Relaxed structures from a DFT study of these cases:
- Zn in place of one Si atom in the top plane of the Ni/Si-terminated NiSi(111) surface; axes b < a < c
- Zn in place of one Si atom 0.3 Å below the Ni/Si-terminated NiSi(111) surface; axes b < a < c
- Zn in place of one Si atom 2.5 Å below the Ni/Si-terminated NiSi(111) surface; axes b < a < c
- Zn in place of one Si atom 4.9 Å below the Ni/Si-terminated NiSi(111) surface; axes b < a < c

They can include metastable forms, forms that only their symmetry keeps from distorting, and reference structures, such as a clean host or a free molecule. Many lattices were held, and may come from another functional. Learned potentials proposed many of the starting structures, and made any amorphous part.

A slab (36 Ni, 39 Si and 1 Zn atoms), relaxed in rev-vdW-DF2 with the first 26 atoms held:
76
Lattice="10.154 0 0 -0.47 7.5943 0 0 0 24.3" pbc="T T F"
Si 8.977 0.833 5.5
Si 3.665 4.63 5.5
Ni 1.128 0.699 5.714
Ni 5.97 4.496 5.714
Si 5.958 2.223 5.849
Si 0.646 6.02 5.849
Si 3.379 1.497 5.925
Si 8.221 5.294 5.925
Ni 8.209 3.022 6.06
Ni 2.897 6.819 6.06
Si 0.36 2.887 6.274
Si 5.202 6.684 6.274
Ni 7.278 0.711 7.01
Ni 1.966 4.508 7.01
Ni 4.285 3.147 7.279
Ni 9.127 6.944 7.279
Si 1.049 0.97 8.015
Si 5.891 4.768 8.015
Ni 3.354 0.836 8.229
Ni 8.196 4.633 8.229
Si 5.605 1.635 8.44
Si 8.184 2.361 8.365
Si 0.293 5.432 8.44
Si 2.872 6.158 8.365
Ni 0.281 3.159 8.575
Ni 5.123 6.956 8.575
Si 2.585 3.022 8.778
Si 7.427 6.818 8.77
Ni 9.507 0.854 9.553
Ni 4.187 4.653 9.551
Ni 6.496 3.296 9.798
Ni 1.185 7.09 9.801
Si 3.246 1.13 10.532
Si 8.084 4.934 10.522
Ni 0.249 4.801 10.747
Ni 5.568 1.001 10.751
Si 7.818 1.781 10.942
Si 0.225 2.53 10.886
Si 5.056 6.324 10.894
Si 2.499 5.579 10.97
Ni 2.475 3.308 11.101
Ni 7.314 7.099 11.082
Si 4.791 3.173 11.306
Si 9.635 6.975 11.317
Ni 1.537 1.022 12.044
Ni 6.375 4.813 12.032
Ni 8.694 3.459 12.275
Ni 3.382 7.254 12.298
Si 5.442 1.283 13.074
Si 0.145 5.081 13.075
Ni 7.749 1.151 13.221
Ni 2.455 4.954 13.277
Si 2.388 2.694 13.422
Si 7.262 6.471 13.397
Si 9.99 1.954 13.49
Si 4.688 5.747 13.509
Ni 4.671 3.469 13.581
Ni 9.514 7.266 13.599
Si 6.99 3.329 13.786
Si 1.679 7.122 13.811
Ni 3.705 1.211 14.527
Ni 8.58 4.981 14.548
Ni 5.639 7.412 14.811
Ni 0.732 3.623 14.872
Si 7.561 1.393 15.622
Ni 9.906 1.377 15.718
Ni 4.634 5.077 15.711
Si 2.249 5.214 15.684
Si 4.55 2.851 15.925
Si 2.038 2.063 15.982
Ni 6.734 3.598 15.988
Si 6.863 5.887 16.004
Si 9.251 6.744 15.97
Ni 1.28 7.376 15.976
Si 8.986 3.385 16.236
Zn 3.729 7.229 16.302

A slab (36 Ni, 39 Si and 1 Zn atoms), relaxed in rev-vdW-DF2 with the first 26 atoms held:
76
Lattice="10.154 0 0 -0.47 7.5943 0 0 0 24.3" pbc="T T F"
Si 8.977 0.833 5.5
Si 3.665 4.63 5.5
Ni 1.128 0.699 5.714
Ni 5.97 4.496 5.714
Si 5.958 2.223 5.849
Si 0.646 6.02 5.849
Si 3.379 1.497 5.925
Si 8.221 5.294 5.925
Ni 8.209 3.022 6.06
Ni 2.897 6.819 6.06
Si 0.36 2.887 6.274
Si 5.202 6.684 6.274
Ni 7.278 0.711 7.01
Ni 1.966 4.508 7.01
Ni 4.285 3.147 7.279
Ni 9.127 6.944 7.279
Si 1.049 0.97 8.015
Si 5.891 4.768 8.015
Ni 3.354 0.836 8.229
Ni 8.196 4.633 8.229
Si 5.605 1.635 8.44
Si 8.184 2.361 8.365
Si 0.293 5.432 8.44
Si 2.872 6.158 8.365
Ni 0.281 3.159 8.575
Ni 5.123 6.956 8.575
Si 2.584 3.022 8.773
Si 7.426 6.816 8.773
Ni 9.503 0.851 9.552
Ni 4.19 4.652 9.551
Ni 6.498 3.295 9.802
Ni 1.175 7.091 9.804
Si 3.234 1.14 10.524
Si 8.088 4.932 10.529
Ni 5.558 1.002 10.735
Ni 0.252 4.801 10.768
Si 0.216 2.527 10.895
Si 2.501 5.58 10.946
Si 5.055 6.328 10.886
Si 7.81 1.77 10.952
Ni 2.469 3.305 11.089
Ni 7.306 7.094 11.085
Si 4.787 3.172 11.303
Si 9.626 6.98 11.328
Ni 1.533 1.028 12.047
Ni 6.371 4.816 12.038
Ni 8.69 3.446 12.275
Ni 3.37 7.263 12.275
Si 5.453 1.283 13.054
Si 0.104 5.09 13.096
Ni 7.76 1.134 13.249
Ni 2.418 4.944 13.222
Si 2.391 2.686 13.423
Si 7.265 6.467 13.419
Si 9.986 1.942 13.524
Si 4.661 5.747 13.474
Ni 4.663 3.47 13.577
Ni 9.508 7.261 13.593
Si 6.973 3.298 13.774
Si 1.666 7.128 13.798
Ni 3.75 1.201 14.532
Ni 8.522 4.908 14.542
Ni 5.564 7.418 14.83
Ni 0.734 3.647 14.871
Si 2.265 5.204 15.636
Si 7.581 1.36 15.654
Ni 4.637 5.167 15.707
Ni 9.972 1.406 15.764
Si 4.474 2.939 15.947
Si 2.078 2.124 16.026
Ni 6.684 3.583 15.969
Si 6.884 5.888 15.959
Ni 1.493 7.448 15.98
Zn 9.355 6.627 16.124
Si 8.967 3.354 16.227
Si 3.705 7.182 16.216

A slab (36 Ni, 39 Si and 1 Zn atoms), relaxed in rev-vdW-DF2 with the first 26 atoms held:
76
Lattice="10.154 0 0 -0.47 7.5943 0 0 0 24.3" pbc="T T F"
Si 8.977 0.833 5.5
Si 3.665 4.63 5.5
Ni 1.128 0.699 5.714
Ni 5.97 4.496 5.714
Si 5.958 2.223 5.849
Si 0.646 6.02 5.849
Si 3.379 1.497 5.925
Si 8.221 5.294 5.925
Ni 8.209 3.022 6.06
Ni 2.897 6.819 6.06
Si 0.36 2.887 6.274
Si 5.202 6.684 6.274
Ni 7.278 0.711 7.01
Ni 1.966 4.508 7.01
Ni 4.285 3.147 7.279
Ni 9.127 6.944 7.279
Si 1.049 0.97 8.015
Si 5.891 4.768 8.015
Ni 3.354 0.836 8.229
Ni 8.196 4.633 8.229
Si 5.605 1.635 8.44
Si 8.184 2.361 8.365
Si 0.293 5.432 8.44
Si 2.872 6.158 8.365
Ni 0.281 3.159 8.575
Ni 5.123 6.956 8.575
Si 2.585 3.022 8.773
Si 7.429 6.823 8.783
Ni 9.505 0.853 9.555
Ni 4.188 4.658 9.555
Ni 6.49 3.295 9.796
Ni 1.194 7.087 9.799
Si 3.247 1.136 10.526
Si 8.077 4.929 10.526
Ni 0.247 4.801 10.738
Ni 5.575 1.017 10.755
Si 0.198 2.547 10.879
Si 5.059 6.338 10.885
Si 7.815 1.783 10.955
Si 2.488 5.577 11.006
Ni 2.468 3.305 11.078
Ni 7.322 7.097 11.108
Si 4.778 3.181 11.311
Si 9.644 6.958 11.309
Ni 1.49 1.038 11.968
Ni 6.356 4.814 12.029
Ni 8.692 3.467 12.286
Ni 3.408 7.265 12.252
Si 5.414 1.288 13.087
Si 0.139 5.106 13.081
Ni 7.704 1.142 13.229
Ni 2.426 4.858 13.277
Si 9.982 1.909 13.449
Si 2.416 2.589 13.41
Si 7.167 6.455 13.428
Si 4.623 5.747 13.482
Ni 4.663 3.478 13.59
Ni 9.347 7.236 13.55
Si 6.97 3.312 13.775
Zn 1.623 7.177 13.849
Ni 8.552 4.957 14.538
Ni 3.784 1.227 14.649
Ni 0.717 3.579 14.839
Ni 5.542 7.402 14.872
Si 7.523 1.383 15.631
Ni 9.91 1.33 15.677
Si 2.183 5.174 15.661
Ni 4.602 5.162 15.726
Si 9.346 6.69 15.911
Si 2.02 2.065 16.025
Si 4.516 2.944 15.957
Ni 6.713 3.624 15.973
Si 6.902 5.908 16.019
Si 8.973 3.346 16.202
Si 3.607 7.13 16.195
Ni 1.358 7.387 16.205

A slab (36 Ni, 39 Si and 1 Zn atoms), relaxed in rev-vdW-DF2 with the first 26 atoms held:
76
Lattice="10.154 0 0 -0.47 7.5943 0 0 0 24.3" pbc="T T F"
Si 8.977 0.833 5.5
Si 3.665 4.63 5.5
Ni 1.128 0.699 5.714
Ni 5.97 4.496 5.714
Si 5.958 2.223 5.849
Si 0.646 6.02 5.849
Si 3.379 1.497 5.925
Si 8.221 5.294 5.925
Ni 8.209 3.022 6.06
Ni 2.897 6.819 6.06
Si 0.36 2.887 6.274
Si 5.202 6.684 6.274
Ni 7.278 0.711 7.01
Ni 1.966 4.508 7.01
Ni 4.285 3.147 7.279
Ni 9.127 6.944 7.279
Si 1.049 0.97 8.015
Si 5.891 4.768 8.015
Ni 3.354 0.836 8.229
Ni 8.196 4.633 8.229
Si 5.605 1.635 8.44
Si 8.184 2.361 8.365
Si 0.293 5.432 8.44
Si 2.872 6.158 8.365
Ni 0.281 3.159 8.575
Ni 5.123 6.956 8.575
Si 2.577 3.023 8.774
Si 7.433 6.809 8.78
Ni 9.469 0.866 9.487
Ni 4.176 4.641 9.54
Ni 6.497 3.292 9.809
Ni 1.21 7.085 9.75
Si 3.214 1.133 10.525
Si 8.083 4.953 10.535
Ni 5.521 0.999 10.74
Ni 0.238 4.722 10.747
Si 7.807 1.732 10.925
Si 0.222 2.456 10.885
Si 2.443 5.565 10.94
Si 4.993 6.307 10.889
Ni 2.462 3.298 11.086
Ni 7.161 7.07 11.057
Si 4.771 3.162 11.305
Zn 9.578 7.012 11.365
Ni 6.347 4.796 12.036
Ni 1.575 1.045 12.095
Ni 8.68 3.428 12.256
Ni 3.346 7.24 12.272
Si 5.419 1.263 13.065
Si 0.089 5.08 13.069
Ni 7.728 1.116 13.21
Ni 2.41 4.932 13.233
Si 2.38 2.694 13.43
Si 7.244 6.46 13.391
Si 9.97 1.902 13.492
Si 4.653 5.732 13.474
Ni 4.655 3.457 13.598
Si 6.977 3.292 13.754
Si 1.63 7.087 13.772
Ni 9.483 7.24 13.78
Ni 3.692 1.162 14.529
Ni 8.533 4.953 14.564
Ni 0.677 3.595 14.857
Ni 5.528 7.389 14.857
Si 7.509 1.368 15.62
Si 2.18 5.161 15.643
Ni 4.564 5.158 15.711
Ni 9.881 1.377 15.771
Si 4.408 2.924 15.95
Ni 6.629 3.589 15.936
Si 2.017 2.079 16.011
Si 6.849 5.875 16.009
Ni 1.307 7.385 15.967
Si 9.224 6.728 16.057
Si 8.901 3.364 16.236
Si 3.579 7.149 16.203
